Relaxed structures from a DFT study of Os on Rh's site at the 1/2⟨110⟩ 60° dislocation in Rh (Fm-3m)

They can include metastable forms and reference structures, such as a clean host or a free molecule. Learned potentials proposed many of the starting structures, and made any amorphous part.

The defect in the dipole's cell (OsRh629), relaxed in PBEsol with the first 420 atoms held:
630
Lattice="40.6923 0 -0.6684 1.2043 26.2167 0.6924 0 0 8.0214" pbc="T T T"
Rh 19.523 1.009 -0.283
Rh 39.639 9.877 -0.299
Rh 29.058 0.848 -0.168
Rh 24.29 0.858 -0.246
Rh 25.884 3.016 -0.175
Rh 21.156 3.115 -0.21
Rh 22.783 5.244 -0.15
Rh 38.204 7.618 -0.202
Rh 35.098 9.699 -0.171
Rh 36.579 11.949 -0.233
Rh 33.828 0.95 -0.06
Rh 30.61 3.037 -0.112
Rh 35.337 3.162 -0.056
Rh 27.461 5.187 -0.125
Rh 32.133 5.243 -0.098
Rh 36.815 5.379 -0.078
Rh 33.62 7.463 -0.122
Rh 38.6 1.124 0.007
Rh 40.088 3.338 0.003
Rh 2.021 7.829 0.24
Rh 33.509 24.956 0.602
Rh 0.868 5.543 0.703
Rh 35.343 20.712 0.672
Rh 36.815 22.917 0.705
Rh 38.303 25.131 0.701
Rh 2.701 1.299 0.774
Rh 40.088 20.876 0.786
Rh 41.566 23.092 0.764
Rh 7.524 1.367 0.937
Rh 4.237 3.482 0.891
Rh 40.325 14.306 0.942
Rh 38.699 18.637 0.91
Rh 17.13 1.117 1.041
Rh 12.33 1.321 1.006
Rh 9.119 3.534 1.036
Rh 40.47 7.722 1.049
Rh 38.845 12.043 1.031
Rh 37.264 16.377 1.008
Rh 26.672 0.838 1.121
Rh 21.91 0.917 1.071
Rh 23.523 3.05 1.142
Rh 18.78 3.206 1.115
Rh 13.991 3.427 1.091
Rh 5.761 5.64 1.101
Rh 37.373 9.78 1.11
Rh 35.793 14.118 1.095
Rh 31.446 0.884 1.229
Rh 28.246 3.013 1.191
Rh 25.124 5.201 1.198
Rh 29.797 5.202 1.227
Rh 20.435 5.313 1.179
Rh 34.471 5.305 1.249
Rh 15.682 5.508 1.171
Rh 10.679 5.668 1.161
Rh 31.317 7.41 1.23
Rh 35.918 7.533 1.186
Rh 13.092 7.872 1.235
Rh 32.817 9.634 1.207
Rh 34.31 11.87 1.167
Rh 36.211 1.033 1.312
Rh 32.972 3.09 1.255
Rh 37.709 3.246 1.306
Rh 39.172 5.462 1.281
Rh 8.712 7.89 1.279
Rh 14.644 9.988 1.295
Rh 10.167 10.113 1.344
Rh 4.257 7.856 1.431
Rh 5.706 10.07 1.444
Rh 7.198 12.293 1.428
Rh 11.697 12.292 1.371
Rh 13.247 14.443 1.402
Rh 8.709 14.504 1.432
Rh 2.382 25.305 1.436
Rh 2.685 12.212 1.54
Rh 4.172 14.444 1.496
Rh 1.112 16.556 1.548
Rh 5.676 16.668 1.478
Rh 10.244 16.691 1.451
Rh 2.59 18.792 1.498
Rh 7.199 18.879 1.478
Rh 11.812 18.861 1.483
Rh 4.077 21.012 1.474
Rh 13.427 21.012 1.526
Rh 8.749 21.069 1.501
Rh 5.6 23.218 1.488
Rh 7.151 25.407 1.544
Rh 1.209 9.975 1.613
Rh 15.054 23.141 1.586
Rh 10.326 23.24 1.551
Rh 11.919 25.398 1.622
Rh 16.687 25.248 1.658
Rh 31.1 24.913 1.846
Rh 34.413 22.821 1.972
Rh 35.906 25.035 1.999
Rh 0.304 1.219 2.051
Rh 1.797 3.434 2.077
Rh 37.731 20.793 2.1
Rh 39.194 23.009 2.075
Rh 40.692 25.222 2.07
Rh 5.11 1.342 2.204
Rh 40.986 18.722 2.196
Rh 9.931 1.367 2.315
Rh 6.673 3.512 2.323
Rh 3.327 5.594 2.303
Rh 41.111 12.137 2.288
Rh 39.531 16.474 2.272
Rh 36.434 18.532 2.334
Rh 24.29 0.858 2.428
Rh 19.523 1.009 2.391
Rh 14.732 1.227 2.363
Rh 16.392 3.313 2.441
Rh 11.568 3.517 2.406
Rh 39.639 9.877 2.374
Rh 36.579 11.949 2.441
Rh 38.059 14.212 2.351
Rh 35.003 16.28 2.438
Rh 29.058 0.848 2.506
Rh 25.884 3.016 2.499
Rh 21.156 3.115 2.464
Rh 22.783 5.244 2.524
Rh 27.461 5.187 2.549
Rh 18.073 5.403 2.511
Rh 13.223 5.612 2.504
Rh 8.193 5.663 2.482
Rh 38.204 7.618 2.472
Rh 35.098 9.699 2.502
Rh 33.828 0.95 2.613
Rh 30.61 3.037 2.562
Rh 35.337 3.162 2.617
Rh 32.133 5.243 2.576
Rh 36.815 5.379 2.596
Rh 33.62 7.463 2.552
Rh 15.296 7.746 2.563
Rh 10.905 7.923 2.589
Rh 38.6 1.124 2.681
Rh 40.088 3.338 2.677
Rh 6.492 7.859 2.666
Rh 7.936 10.096 2.723
Rh 12.404 10.082 2.652
Rh 9.446 12.31 2.731
Rh 4.946 12.263 2.812
Rh 6.442 14.485 2.795
Rh 10.978 14.492 2.751
Rh 3.393 16.621 2.843
Rh 7.96 16.694 2.798
Rh 12.528 16.655 2.783
Rh 4.893 18.845 2.82
Rh 9.506 18.885 2.816
Rh 1.739 20.95 2.801
Rh 6.413 21.054 2.822
Rh 3.238 23.165 2.794
Rh 4.764 25.371 2.82
Rh 2.021 7.829 2.913
Rh 3.464 10.04 2.855
Rh 1.901 14.385 2.884
Rh 11.086 21.055 2.852
Rh 7.963 23.243 2.859
Rh 12.687 23.206 2.908
Rh 9.538 25.418 2.928
Rh 14.3 25.339 2.979
Rh 35.343 20.712 3.346
Rh 33.509 24.956 3.276
Rh 2.701 1.299 3.447
Rh 0.868 5.543 3.376
Rh 36.815 22.917 3.379
Rh 41.566 23.092 3.438
Rh 38.303 25.131 3.375
Rh 40.088 20.876 3.459
Rh 7.524 1.367 3.611
Rh 4.237 3.482 3.565
Rh 40.325 14.306 3.616
Rh 38.699 18.637 3.584
Rh 21.91 0.917 3.744
Rh 17.13 1.117 3.714
Rh 12.33 1.321 3.679
Rh 9.119 3.534 3.71
Rh 40.47 7.722 3.722
Rh 38.845 12.043 3.705
Rh 37.264 16.377 3.682
Rh 26.672 0.838 3.795
Rh 23.523 3.05 3.816
Rh 18.78 3.206 3.788
Rh 13.991 3.427 3.765
Rh 15.682 5.508 3.845
Rh 5.761 5.64 3.775
Rh 10.679 5.668 3.835
Rh 37.373 9.78 3.784
Rh 34.31 11.87 3.84
Rh 35.793 14.118 3.769
Rh 31.446 0.884 3.903
Rh 28.247 3.013 3.864
Rh 32.972 3.09 3.929
Rh 25.124 5.201 3.871
Rh 29.797 5.202 3.901
Rh 20.435 5.313 3.852
Rh 34.471 5.305 3.923
Rh 31.317 7.41 3.904
Rh 35.918 7.533 3.86
Rh 13.092 7.872 3.909
Rh 32.817 9.634 3.881
Rh 36.211 1.033 3.985
Rh 37.709 3.246 3.98
Rh 39.172 5.462 3.955
Rh 8.712 7.89 3.953
Rh 14.644 9.988 3.969
Rh 10.167 10.113 4.018
Rh 11.697 12.292 4.044
Rh 4.257 7.856 4.105
Rh 5.706 10.07 4.117
Rh 7.198 12.293 4.102
Rh 13.247 14.443 4.076
Rh 8.709 14.504 4.106
Rh 10.244 16.691 4.125
Rh 4.077 21.012 4.148
Rh 2.382 25.305 4.11
Rh 2.685 12.212 4.213
Rh 4.172 14.444 4.17
Rh 1.112 16.556 4.222
Rh 5.676 16.668 4.152
Rh 2.59 18.792 4.172
Rh 7.199 18.879 4.152
Rh 11.812 18.861 4.156
Rh 13.427 21.012 4.2
Rh 8.749 21.069 4.175
Rh 5.6 23.218 4.161
Rh 10.326 23.24 4.225
Rh 7.151 25.407 4.217
Rh 1.209 9.975 4.286
Rh 15.054 23.141 4.26
Rh 16.687 25.248 4.332
Rh 11.919 25.398 4.295
Rh 31.1 24.913 4.519
Rh 34.413 22.821 4.646
Rh 0.304 1.219 4.725
Rh 39.194 23.009 4.749
Rh 35.906 25.035 4.672
Rh 40.692 25.222 4.744
Rh 1.797 3.434 4.751
Rh 37.731 20.793 4.774
Rh 5.11 1.342 4.877
Rh 39.531 16.474 4.946
Rh 40.986 18.722 4.87
Rh 14.732 1.227 5.036
Rh 9.931 1.367 4.989
Rh 6.672 3.512 4.996
Rh 3.327 5.594 4.977
Rh 39.639 9.877 5.048
Rh 41.111 12.137 4.962
Rh 38.059 14.212 5.025
Rh 36.434 18.532 5.008
Rh 24.29 0.858 5.102
Rh 19.523 1.009 5.065
Rh 21.156 3.115 5.138
Rh 16.392 3.313 5.115
Rh 11.568 3.517 5.079
Rh 38.204 7.618 5.146
Rh 36.579 11.949 5.114
Rh 35.003 16.28 5.112
Rh 29.058 0.848 5.18
Rh 25.884 3.016 5.173
Rh 30.61 3.037 5.236
Rh 22.783 5.244 5.198
Rh 27.461 5.187 5.223
Rh 32.133 5.243 5.25
Rh 18.073 5.403 5.184
Rh 13.223 5.612 5.177
Rh 8.193 5.663 5.156
Rh 33.62 7.463 5.226
Rh 15.296 7.746 5.237
Rh 35.098 9.699 5.176
Rh 33.828 0.95 5.287
Rh 35.337 3.162 5.291
Rh 40.088 3.338 5.35
Rh 36.815 5.379 5.27
Rh 6.492 7.859 5.34
Rh 10.905 7.923 5.263
Rh 12.404 10.082 5.325
Rh 38.6 1.124 5.354
Rh 7.936 10.096 5.397
Rh 9.446 12.31 5.404
Rh 10.978 14.492 5.425
Rh 3.464 10.04 5.529
Rh 4.946 12.263 5.486
Rh 6.442 14.485 5.469
Rh 3.393 16.621 5.517
Rh 7.96 16.694 5.472
Rh 12.528 16.655 5.456
Rh 4.893 18.845 5.494
Rh 9.506 18.885 5.49
Rh 1.739 20.95 5.475
Rh 6.413 21.054 5.496
Rh 11.086 21.055 5.526
Rh 3.238 23.165 5.468
Rh 7.963 23.243 5.533
Rh 4.764 25.371 5.494
Rh 2.021 7.829 5.587
Rh 1.901 14.385 5.557
Rh 12.687 23.206 5.582
Rh 9.538 25.418 5.602
Rh 14.3 25.339 5.653
Rh 33.509 24.956 5.95
Rh 0.868 5.543 6.05
Rh 35.343 20.712 6.02
Rh 38.303 25.131 6.049
Rh 2.701 1.299 6.121
Rh 40.088 20.876 6.133
Rh 36.815 22.917 6.052
Rh 41.566 23.092 6.112
Rh 4.237 3.482 6.239
Rh 7.524 1.367 6.284
Rh 40.325 14.306 6.29
Rh 38.699 18.637 6.258
Rh 21.91 0.917 6.418
Rh 17.13 1.117 6.388
Rh 12.33 1.321 6.353
Rh 13.991 3.427 6.438
Rh 9.119 3.534 6.383
Rh 5.761 5.64 6.449
Rh 40.47 7.722 6.396
Rh 38.845 12.043 6.378
Rh 35.793 14.118 6.442
Rh 37.264 16.377 6.356
Rh 26.672 0.838 6.469
Rh 23.523 3.05 6.489
Rh 28.247 3.013 6.538
Rh 18.78 3.206 6.462
Rh 25.124 5.201 6.545
Rh 20.435 5.313 6.526
Rh 15.682 5.508 6.518
Rh 10.679 5.668 6.509
Rh 35.918 7.533 6.533
Rh 37.373 9.78 6.457
Rh 34.31 11.87 6.514
Rh 31.446 0.884 6.576
Rh 32.972 3.09 6.603
Rh 29.797 5.202 6.575
Rh 34.471 5.305 6.596
Rh 39.172 5.462 6.629
Rh 31.317 7.41 6.577
Rh 8.712 7.89 6.627
Rh 13.092 7.872 6.583
Rh 32.817 9.634 6.554
Rh 14.644 9.988 6.643
Rh 36.211 1.033 6.659
Rh 37.709 3.246 6.654
Rh 10.167 10.113 6.691
Rh 11.697 12.292 6.718
Rh 4.257 7.856 6.778
Rh 5.706 10.071 6.791
Rh 7.198 12.293 6.775
Rh 4.172 14.444 6.843
Rh 13.247 14.443 6.75
Rh 8.709 14.504 6.78
Rh 5.676 16.668 6.826
Rh 10.244 16.691 6.799
Rh 2.59 18.792 6.846
Rh 7.199 18.879 6.826
Rh 11.812 18.861 6.83
Rh 4.077 21.012 6.821
Rh 8.749 21.069 6.848
Rh 5.6 23.218 6.835
Rh 2.382 25.305 6.784
Rh 2.685 12.212 6.887
Rh 1.112 16.556 6.895
Rh 13.427 21.012 6.874
Rh 15.054 23.141 6.934
Rh 10.326 23.24 6.898
Rh 7.151 25.407 6.891
Rh 1.209 9.975 6.96
Rh 16.687 25.248 7.006
Rh 11.919 25.398 6.969
Rh 31.1 24.913 7.193
Rh 34.413 22.821 7.319
Rh 35.906 25.035 7.346
Rh 0.304 1.219 7.398
Rh 1.797 3.434 7.424
Rh 37.731 20.793 7.447
Rh 39.194 23.009 7.422
Rh 40.692 25.222 7.417
Rh 40.986 18.722 7.544
Rh 5.11 1.342 7.551
Rh 41.111 12.137 7.635
Rh 39.531 16.474 7.62
Rh 14.732 1.227 7.71
Rh 9.931 1.367 7.662
Rh 6.672 3.512 7.67
Rh 3.327 5.594 7.651
Rh 38.059 14.212 7.698
Rh 36.434 18.532 7.681
Rh 16.392 3.313 7.788
Rh 11.568 3.517 7.753
Rh 8.193 5.663 7.829
Rh 35.003 16.28 7.785
Rh 18.073 5.403 7.858
Rh 13.223 5.612 7.851
Rh 15.296 7.746 7.911
Rh 10.905 7.924 7.936
Rh 6.492 7.859 8.014
Rh 12.404 10.082 7.999
Rh 7.936 10.096 8.07
Rh 9.446 12.31 8.078
Rh 6.442 14.485 8.143
Rh 10.978 14.492 8.1
Rh 7.96 16.694 8.146
Rh 12.528 16.655 8.131
Rh 1.739 20.95 8.149
Rh 3.238 23.165 8.142
Rh 3.464 10.04 8.202
Rh 4.946 12.263 8.16
Rh 1.901 14.385 8.232
Rh 3.393 16.621 8.191
Rh 4.893 18.845 8.168
Rh 9.506 18.885 8.164
Rh 6.413 21.054 8.171
Rh 11.086 21.055 8.2
Rh 7.963 23.243 8.207
Rh 4.764 25.371 8.168
Rh 12.687 23.206 8.256
Rh 14.3 25.339 8.327
Rh 9.538 25.418 8.276
Rh 33.527 14.042 -0.162
Rh 24.398 7.396 -0.107
Rh 29.012 7.377 -0.102
Rh 19.806 7.524 -0.112
Rh 25.966 9.565 -0.075
Rh 30.535 9.587 -0.102
Rh 21.407 9.667 -0.065
Rh 27.501 11.752 -0.053
Rh 32.039 11.81 -0.119
Rh 22.966 11.817 -0.025
Rh 24.512 13.98 0.004
Rh 29.014 13.963 -0.047
Rh 26.043 16.14 0.031
Rh 23.118 18.367 0.129
Rh 27.505 18.36 0.099
Rh 25.529 20.585 0.211
Rh 30.449 20.615 0.274
Rh 27.091 22.719 0.339
Rh 22.22 22.828 0.284
Rh 23.88 24.936 0.369
Rh 28.686 24.888 0.438
Rh 31.972 22.773 0.483
Rh 34.192 18.426 1.138
Rh 22.097 7.447 1.227
Rh 26.704 7.372 1.234
Rh 17.535 7.623 1.224
Rh 31.267 13.991 1.239
Rh 32.747 16.215 1.197
Rh 23.684 9.601 1.268
Rh 28.251 9.561 1.252
Rh 19.14 9.757 1.276
Rh 25.235 11.758 1.304
Rh 29.77 11.77 1.256
Rh 20.701 11.895 1.32
Rh 16.197 12.117 1.342
Rh 26.765 13.945 1.325
Rh 28.284 16.158 1.335
Rh 22.26 14.028 1.368
Rh 17.764 14.253 1.385
Rh 23.811 16.17 1.377
Rh 19.319 16.389 1.436
Rh 14.806 16.589 1.443
Rh 29.723 18.396 1.385
Rh 25.306 18.34 1.469
Rh 20.916 18.508 1.486
Rh 16.404 18.731 1.489
Rh 18.139 20.853 1.539
Rh 22.995 20.649 1.55
Rh 28.015 20.589 1.568
Rh 24.644 22.744 1.643
Rh 19.819 22.942 1.608
Rh 32.882 20.661 1.743
Rh 29.536 22.743 1.725
Rh 26.28 24.889 1.734
Rh 21.479 25.028 1.687
Rh 33.527 14.041 2.511
Rh 24.397 7.394 2.567
Rh 29.012 7.376 2.572
Rh 19.806 7.524 2.561
Rh 25.968 9.56 2.599
Rh 30.535 9.587 2.572
Rh 21.406 9.666 2.609
Rh 16.886 9.868 2.62
Rh 22.966 11.814 2.65
Rh 27.503 11.75 2.62
Rh 32.039 11.81 2.555
Rh 29.015 13.96 2.625
Rh 30.513 16.183 2.607
Rh 31.958 18.401 2.621
Rh 18.446 12.001 2.667
Rh 13.948 12.223 2.691
Rh 24.513 13.967 2.687
Rh 20.013 14.141 2.711
Rh 15.51 14.358 2.73
Rh 26.042 16.143 2.711
Rh 21.572 16.265 2.754
Rh 17.067 16.498 2.776
Rh 23.118 18.379 2.81
Rh 27.503 18.358 2.771
Rh 18.675 18.632 2.826
Rh 14.113 18.809 2.824
Rh 25.529 20.595 2.887
Rh 30.448 20.615 2.947
Rh 20.533 20.747 2.878
Rh 15.776 20.943 2.871
Rh 17.43 23.05 2.935
Rh 27.092 22.722 3.013
Rh 22.221 22.83 2.959
Rh 23.881 24.936 3.043
Rh 19.079 25.14 3.009
Rh 28.686 24.889 3.112
Rh 31.972 22.773 3.157
Rh 34.192 18.426 3.812
Rh 22.097 7.447 3.901
Rh 26.704 7.372 3.908
Rh 17.535 7.624 3.897
Rh 23.684 9.601 3.942
Rh 28.251 9.561 3.927
Rh 19.14 9.757 3.95
Rh 29.77 11.77 3.93
Rh 31.267 13.991 3.914
Rh 32.747 16.215 3.869
Rh 25.235 11.759 3.971
Rh 20.701 11.896 3.997
Rh 16.197 12.117 4.015
Rh 26.764 13.946 3.997
Rh 22.26 14.03 4.031
Rh 28.283 16.158 3.997
Rh 17.764 14.253 4.058
Rh 23.806 16.179 4.098
Rh 19.319 16.388 4.099
Rh 14.806 16.589 4.116
Rh 25.308 18.341 4.128
Rh 29.723 18.396 4.058
Rh 20.915 18.507 4.157
Rh 16.404 18.731 4.163
Rh 22.995 20.65 4.214
Rh 28.015 20.591 4.24
Rh 18.139 20.853 4.213
Rh 24.644 22.745 4.318
Rh 19.819 22.942 4.282
Rh 32.882 20.661 4.417
Rh 29.536 22.743 4.4
Rh 26.281 24.889 4.408
Rh 21.479 25.028 4.36
Rh 24.398 7.395 5.242
Rh 29.011 7.377 5.246
Rh 19.807 7.524 5.234
Rh 30.535 9.587 5.246
Rh 32.039 11.81 5.229
Rh 33.527 14.042 5.185
Rh 25.967 9.565 5.274
Rh 21.407 9.667 5.282
Rh 16.886 9.867 5.293
Rh 22.966 11.818 5.325
Rh 27.501 11.752 5.293
Rh 18.445 12.001 5.341
Rh 29.014 13.963 5.298
Rh 30.508 16.184 5.282
Rh 31.956 18.4 5.295
Rh 13.949 12.222 5.365
Rh 24.51 13.985 5.369
Rh 20.013 14.137 5.385
Rh 15.51 14.359 5.404
Rh 26.039 16.146 5.393
Rh 21.572 16.265 5.436
Rh 17.071 16.498 5.45
Rh 27.506 18.363 5.443
Rh 23.115 18.373 5.493
Rh 18.676 18.629 5.499
Rh 14.114 18.808 5.497
Rh 15.776 20.943 5.545
Rh 25.525 20.586 5.562
Rh 30.448 20.614 5.621
Rh 20.532 20.747 5.551
Rh 22.221 22.828 5.633
Rh 17.431 23.05 5.609
Rh 27.09 22.72 5.687
Rh 23.88 24.936 5.718
Rh 19.081 25.139 5.683
Rh 31.972 22.773 5.83
Rh 28.686 24.888 5.786
Rh 32.748 16.214 6.544
Rh 34.191 18.426 6.485
Rh 22.097 7.448 6.575
Rh 26.704 7.371 6.582
Rh 17.536 7.625 6.571
Rh 23.684 9.604 6.616
Rh 28.251 9.561 6.6
Rh 19.138 9.754 6.623
Rh 25.234 11.766 6.648
Rh 29.769 11.771 6.604
Rh 31.267 13.991 6.587
Rh 20.697 11.887 6.668
Rh 16.197 12.117 6.689
Rh 26.773 13.939 6.669
Rh 22.266 14.048 6.711
Rh 17.764 14.253 6.732
Os 23.813 16.183 6.749
Rh 28.279 16.158 6.677
Rh 29.722 18.395 6.732
Rh 19.324 16.387 6.779
Rh 14.805 16.589 6.79
Rh 25.319 18.321 6.807
Rh 20.91 18.516 6.834
Rh 16.404 18.731 6.837
Rh 22.992 20.641 6.894
Rh 28.015 20.59 6.915
Rh 18.139 20.852 6.886
Rh 24.642 22.737 6.991
Rh 19.819 22.942 6.956
Rh 21.479 25.029 7.034
Rh 32.882 20.661 7.091
Rh 29.537 22.742 7.073
Rh 26.28 24.888 7.082
Rh 16.886 9.867 7.968
Rh 18.445 12.001 8.015
Rh 13.949 12.222 8.039
Rh 30.509 16.184 7.955
Rh 31.956 18.4 7.968
Rh 20.011 14.136 8.059
Rh 15.51 14.359 8.078
Rh 21.575 16.261 8.093
Rh 17.071 16.498 8.122
Rh 18.675 18.629 8.174
Rh 14.114 18.808 8.171
Rh 20.532 20.747 8.226
Rh 15.776 20.943 8.219
Rh 17.431 23.05 8.282
Rh 19.081 25.139 8.356
